Relaxed structures: P63/mmc Co(10-10) on Fd-3m YPt2(100)

6 cells of Co(10-10) on 2 of YPt2(100), with [0001] along [001]; the film is strained by +3.2% and −4.7% in the plane and +0.8% along its normal. The learned potential PET-MAD placed the film on the substrate, for up to three pairs of terminations. DFT then relaxed up to 6 Å on each side of the interface, with the rest of the substrate held and the rest of the film rigid, and the same atoms of each slab alone.

The interface (Co72Pt28Y14), relaxed in r2SCAN+rVV10:
114
Lattice="5.3971 5.3971 0 -5.3971 5.3971 0 0 0 38.4" pbc="T T F"
Pt 0.001 1.44 6.74
Pt 0.001 3.992 6.72
Pt 0.001 6.837 6.74
Pt 0.001 9.389 6.72
Y -2.699 2.71 7.283
Y 2.698 2.71 7.283
Pt -4.057 5.398 8.54
Pt -1.336 5.395 8.542
Pt 1.34 5.398 8.54
Pt 4.061 5.395 8.542
Y 0.003 2.704 9.369
Y 0.003 8.101 9.369
Pt -2.7 4.05 10.392
Pt 2.697 4.05 10.392
Pt -2.697 6.759 10.38
Pt 2.7 6.759 10.38
Y 0.001 0.001 11.331
Y 0.001 5.398 11.331
Pt -1.349 2.699 12.267
Pt 1.349 2.698 12.267
Pt -1.349 8.096 12.267
Pt 1.349 8.096 12.267
Y -2.699 5.397 13.221
Y 2.698 5.397 13.221
Pt -0.007 4.094 14.128
Pt 0.022 1.382 14.18
Pt -0.031 6.785 14.218
Pt -0.011 9.486 14.169
Y -2.651 8.11 15.113
Y 2.621 8.107 15.119
Pt 1.38 5.401 16.033
Pt 4.009 5.466 16.048
Pt -1.401 5.343 16.093
Pt -4.012 5.393 16.085
Y -0.01 2.822 16.806
Y -0.026 8.268 17.09
Pt -2.674 6.94 17.951
Pt 2.626 6.934 17.972
Pt 2.728 4.153 18.116
Pt -2.849 4.157 18.349
Y -0.048 0.305 18.563
Y 0.018 5.461 18.557
Co 0.188 2.922 20.031
Co 1.035 7.59 20.058
Co -0.866 9.065 20.11
Co 2.774 5.593 20.232
Co -3.389 6.523 20.314
Co -2.069 2.438 20.535
Co -1.735 4.701 20.571
Co 2.335 3.369 20.873
Co -4.065 4.35 20.889
Co -1.141 6.932 20.912
Co -0.407 0.792 21.093
Co 0.627 5.129 21.079
Co 3.708 4.707 22.329
Co 1.955 6.608 22.286
Co 1.04 2.063 22.391
Co -0.742 3.757 22.419
Co 0.12 8.345 22.37
Co -2.601 5.675 22.488
Co -3.022 3.407 22.996
Co -1.258 1.589 23.114
Co 1.487 4.31 23.11
Co -4.828 5.175 23.102
Co -0.333 6.093 23.084
Co -2.115 7.892 23.062
Co 0.13 2.939 24.544
Co -1.675 4.73 24.538
Co 2.818 5.643 24.512
Co 1.03 7.448 24.497
Co -0.785 9.24 24.525
Co -3.486 6.554 24.56
Co -0.333 0.692 25.229
Co -2.139 2.503 25.21
Co 2.376 3.393 25.222
Co -3.925 4.287 25.208
Co 0.568 5.199 25.225
Co -1.22 6.989 25.213
Co 1.021 2.044 26.652
Co -0.778 3.843 26.652
Co 3.72 4.743 26.652
Co -2.577 5.642 26.652
Co 1.921 6.542 26.652
Co 0.121 8.341 26.652
Co -1.228 1.595 27.37
Co -3.027 3.394 27.37
Co 1.471 4.293 27.37
Co -4.826 5.193 27.37
Co -0.328 6.092 27.37
Co -2.127 7.891 27.37
Co 0.121 2.944 28.806
Co -1.678 4.743 28.806
Co 2.82 5.642 28.806
Co -3.477 6.542 28.806
Co 1.021 7.441 28.806
Co -0.778 9.24 28.806
Co -0.328 0.695 29.524
Co -2.127 2.494 29.524
Co 2.37 3.394 29.524
Co -3.926 4.293 29.524
Co 0.571 5.193 29.524
Co -1.228 6.992 29.524
Co 1.021 2.044 30.959
Co -0.778 3.843 30.959
Co 3.72 4.743 30.959
Co -2.577 5.642 30.959
Co 1.921 6.542 30.959
Co 0.121 8.341 30.959
Co -1.228 1.595 31.677
Co -3.027 3.394 31.677
Co 1.471 4.293 31.677
Co -4.826 5.193 31.677
Co -0.328 6.092 31.677
Co -2.127 7.891 31.677

The strained slab of P63/mmc Co(10-10) alone (Co72), relaxed in r2SCAN+rVV10:
72
Lattice="5.3971 5.3971 0 -5.3971 5.3971 0 0 0 25.6" pbc="T T F"
Co 0.107 2.949 7.169
Co -1.692 4.748 7.169
Co 2.805 5.647 7.169
Co -3.491 6.547 7.169
Co 1.006 7.447 7.169
Co -0.793 9.246 7.169
Co -0.343 0.7 7.767
Co -2.142 2.499 7.767
Co 2.356 3.399 7.767
Co -3.941 4.298 7.767
Co 0.556 5.198 7.767
Co -1.243 6.997 7.767
Co 1.006 2.05 9.236
Co -0.793 3.849 9.236
Co 3.705 4.748 9.236
Co -2.592 5.647 9.236
Co 1.906 6.547 9.236
Co 0.107 8.346 9.236
Co -1.243 1.6 9.917
Co -3.042 3.399 9.917
Co 1.456 4.298 9.917
Co -4.841 5.198 9.917
Co -0.343 6.097 9.917
Co -2.142 7.896 9.917
Co 0.107 2.949 11.39
Co -1.692 4.748 11.39
Co 2.805 5.647 11.39
Co -3.491 6.547 11.39
Co 1.006 7.447 11.39
Co -0.793 9.246 11.39
Co -0.343 0.7 12.073
Co -2.142 2.499 12.073
Co 2.355 3.399 12.073
Co -3.941 4.298 12.073
Co 0.556 5.198 12.073
Co -1.243 6.997 12.073
Co 1.006 2.05 13.518
Co -0.793 3.849 13.518
Co 3.705 4.748 13.518
Co -2.592 5.647 13.518
Co 1.906 6.547 13.518
Co 0.107 8.346 13.518
Co -1.243 1.6 14.236
Co -3.042 3.399 14.236
Co 1.456 4.298 14.236
Co -4.841 5.198 14.236
Co -0.343 6.097 14.236
Co -2.142 7.896 14.236
Co 0.107 2.949 15.671
Co -1.692 4.748 15.671
Co 2.805 5.647 15.671
Co -3.491 6.547 15.671
Co 1.006 7.447 15.671
Co -0.793 9.246 15.671
Co -0.343 0.7 16.389
Co -2.142 2.499 16.389
Co 2.355 3.399 16.389
Co -3.941 4.298 16.389
Co 0.556 5.198 16.389
Co -1.243 6.997 16.389
Co 1.006 2.05 17.825
Co -0.793 3.849 17.825
Co 3.705 4.748 17.825
Co -2.592 5.647 17.825
Co 1.906 6.547 17.825
Co 0.107 8.346 17.825
Co -1.243 1.6 18.542
Co -3.042 3.399 18.542
Co 1.456 4.298 18.542
Co -4.841 5.198 18.542
Co -0.343 6.097 18.542
Co -2.142 7.896 18.542

The interface (Co72Pt28Y14), relaxed in r2SCAN+rVV10:
114
Lattice="5.3971 5.3971 0 -5.3971 5.3971 0 0 0 40.32" pbc="T T F"
Y -3.076 5.404 7.386
Y 2.321 5.404 7.386
Pt 0.07 1.44 8.239
Pt 0.057 3.978 8.233
Pt 0.07 6.837 8.239
Pt 0.057 9.375 8.233
Y 2.628 2.708 9.287
Y 2.628 8.105 9.287
Pt -1.589 5.407 9.865
Pt 3.808 5.407 9.865
Pt -4.287 5.396 10.279
Pt 1.11 5.396 10.279
Y -0.059 2.698 11.126
Y -0.059 8.095 11.126
Pt -2.673 4.074 12.01
Pt 2.724 4.074 12.01
Pt -2.68 6.758 11.988
Pt 2.717 6.758 11.988
Y 0 0 12.958
Y 0 5.397 12.958
Pt -1.349 2.699 13.912
Pt 1.349 2.698 13.912
Pt -1.349 8.096 13.912
Pt 1.349 8.096 13.912
Y -2.711 5.352 14.947
Y 2.724 5.418 14.937
Pt 0.009 6.724 15.722
Pt -0.022 4.045 15.753
Pt 0.031 1.343 15.85
Pt -0.028 9.426 15.864
Y -2.687 8.077 16.863
Y 2.71 8.073 16.997
Pt 1.367 5.393 17.539
Pt -1.35 5.432 17.562
Pt -4.02 5.332 17.773
Pt 4.035 5.458 17.772
Y 0.046 2.386 19.195
Y -0.002 8.396 19.223
Pt 2.561 4.017 19.493
Pt -2.352 4.016 19.593
Pt -2.556 6.707 19.577
Pt 2.345 6.662 19.687
Co 0.923 4.631 21.363
Co -0.804 6.374 21.411
Co 0.071 0.105 21.492
Co -1.688 2 21.558
Co 2.754 2.777 21.595
Co 1.775 9.017 21.599
Co -1.263 4.165 22.135
Co 3.189 5.099 22.059
Co -3.074 5.9 22.128
Co 0.54 2.335 22.189
Co 1.368 6.836 22.164
Co -0.446 8.681 22.197
Co -0.852 0.987 23.616
Co -2.634 2.804 23.64
Co 1.855 3.744 23.603
Co -4.441 4.619 23.649
Co 0.056 5.494 23.599
Co -1.738 7.269 23.632
Co 1.417 1.464 24.282
Co -0.389 3.245 24.284
Co 4.082 4.152 24.281
Co -2.19 5.037 24.287
Co 2.308 5.963 24.279
Co 0.506 7.757 24.288
Co 0.955 4.604 25.749
Co 0.053 0.109 25.753
Co -1.74 1.903 25.759
Co 2.752 2.805 25.751
Co -3.542 3.703 25.767
Co -0.839 6.399 25.758
Co 0.51 2.353 26.435
Co -1.289 4.152 26.431
Co 3.204 5.054 26.431
Co -3.094 5.954 26.43
Co 1.405 6.85 26.431
Co -0.399 8.654 26.431
Co -0.842 1.005 27.871
Co -2.642 2.804 27.871
Co 1.856 3.703 27.871
Co -4.441 4.603 27.871
Co 0.057 5.502 27.871
Co -1.742 7.301 27.871
Co 1.406 1.454 28.589
Co -0.393 3.253 28.589
Co 4.105 4.153 28.589
Co -2.192 5.053 28.589
Co 2.306 5.952 28.589
Co 0.507 7.751 28.589
Co 0.057 0.105 30.024
Co -1.742 1.904 30.024
Co 2.756 2.804 30.024
Co -3.541 3.703 30.024
Co 0.957 4.603 30.024
Co -0.843 6.402 30.024
Co 0.507 2.354 30.742
Co -1.292 4.153 30.742
Co 3.205 5.053 30.742
Co -3.091 5.952 30.742
Co 1.406 6.852 30.742
Co -0.393 8.651 30.742
Co -0.842 1.005 32.178
Co -2.642 2.804 32.178
Co 1.856 3.703 32.178
Co -4.441 4.603 32.178
Co 0.057 5.502 32.178
Co -1.742 7.301 32.178
Co 1.406 1.454 32.895
Co -0.393 3.253 32.895
Co 4.105 4.153 32.895
Co -2.192 5.053 32.895
Co 2.306 5.952 32.895
Co 0.507 7.751 32.895

The interface (Co72Pt28Y14), relaxed in r2SCAN+rVV10:
114
Lattice="5.3971 5.3971 0 -5.3971 5.3971 0 0 0 40.32" pbc="T T F"
Pt -0.001 3.513 7.423
Pt -0.001 8.911 7.423
Y -2.697 8.039 7.932
Y 2.7 8.039 7.932
Pt -4.101 5.46 8.818
Pt -1.303 5.458 8.816
Pt 1.297 5.46 8.818
Pt 4.094 5.458 8.816
Y 0.003 2.597 9.915
Y 0.003 7.994 9.915
Pt -2.701 4.079 10.715
Pt 2.697 4.079 10.715
Pt -2.699 6.759 10.71
Pt 2.698 6.759 10.71
Y 0 5.351 11.709
Y 0 10.748 11.709
Pt -1.349 2.699 12.622
Pt 1.349 2.698 12.622
Pt -1.349 8.096 12.622
Pt 1.349 8.096 12.622
Y -2.699 5.397 13.576
Y 2.698 5.397 13.576
Pt 0 1.349 14.53
Pt 0 4.048 14.53
Pt 0 6.746 14.53
Pt 0 9.445 14.53
Y -2.599 2.68 15.502
Y -2.622 8.085 15.496
Pt -4.06 5.403 16.445
Pt -1.385 5.43 16.439
Pt 4.013 5.427 16.436
Pt 1.337 5.376 16.454
Y 0.17 8.052 17.291
Y 0.169 2.656 17.354
Pt -2.697 3.844 18.209
Pt 2.732 3.846 18.239
Pt -2.735 6.596 18.485
Pt 2.658 6.569 18.49
Y -5.226 5.363 19.298
Y 0.147 5.38 19.311
Pt -0.932 8.024 19.846
Pt -1.111 2.64 19.907
Co 1.727 7.504 21.021
Co -2.674 6.497 21.181
Co 0.971 2.89 21.292
Co 3.477 5.699 21.355
Co -0.911 4.638 21.704
Co 0.035 9.267 21.729
Co -3.151 4.287 21.976
Co 0.395 0.761 22.092
Co 3.13 3.38 22.08
Co 1.353 5.148 22.109
Co -0.384 6.886 22.066
Co -1.399 2.418 22.298
Co 1.802 2.002 23.508
Co 2.637 6.493 23.545
Co 0.057 3.764 23.619
Co 4.437 4.762 23.601
Co -1.857 5.651 23.599
Co 0.941 8.248 23.588
Co -4.08 5.136 24.205
Co -1.336 7.865 24.219
Co -0.452 1.544 24.31
Co -2.263 3.404 24.27
Co 2.252 4.234 24.263
Co 0.408 6.027 24.267
Co 0.898 2.894 25.734
Co -0.918 4.699 25.732
Co 3.575 5.602 25.737
Co -2.719 6.504 25.702
Co 1.787 7.4 25.721
Co -0.011 9.201 25.705
Co 0.445 0.646 26.407
Co -1.367 2.455 26.412
Co 3.146 3.343 26.399
Co -3.173 4.261 26.399
Co 1.335 5.153 26.402
Co -0.467 6.957 26.394
Co 1.786 2.002 27.839
Co -0.014 3.801 27.839
Co 4.484 4.701 27.839
Co -1.813 5.6 27.839
Co 2.685 6.5 27.839
Co 0.886 8.299 27.839
Co -0.463 1.552 28.557
Co -2.262 3.352 28.557
Co 2.235 4.251 28.557
Co -4.061 5.151 28.557
Co 0.436 6.05 28.557
Co -1.363 7.849 28.557
Co 0.886 2.902 29.993
Co -0.913 4.701 29.993
Co 3.584 5.6 29.993
Co -2.712 6.5 29.993
Co 1.786 7.399 29.993
Co -0.014 9.198 29.993
Co 0.436 0.653 30.71
Co -1.363 2.452 30.71
Co 3.135 3.352 30.71
Co -3.162 4.251 30.71
Co 1.336 5.151 30.71
Co -0.463 6.95 30.71
Co 1.786 2.002 32.146
Co -0.014 3.801 32.146
Co 4.484 4.701 32.146
Co -1.813 5.6 32.146
Co 2.685 6.5 32.146
Co 0.886 8.299 32.146
Co -0.463 1.552 32.864
Co -2.262 3.352 32.864
Co 2.235 4.251 32.864
Co -4.061 5.151 32.864
Co 0.436 6.05 32.864
Co -1.363 7.849 32.864
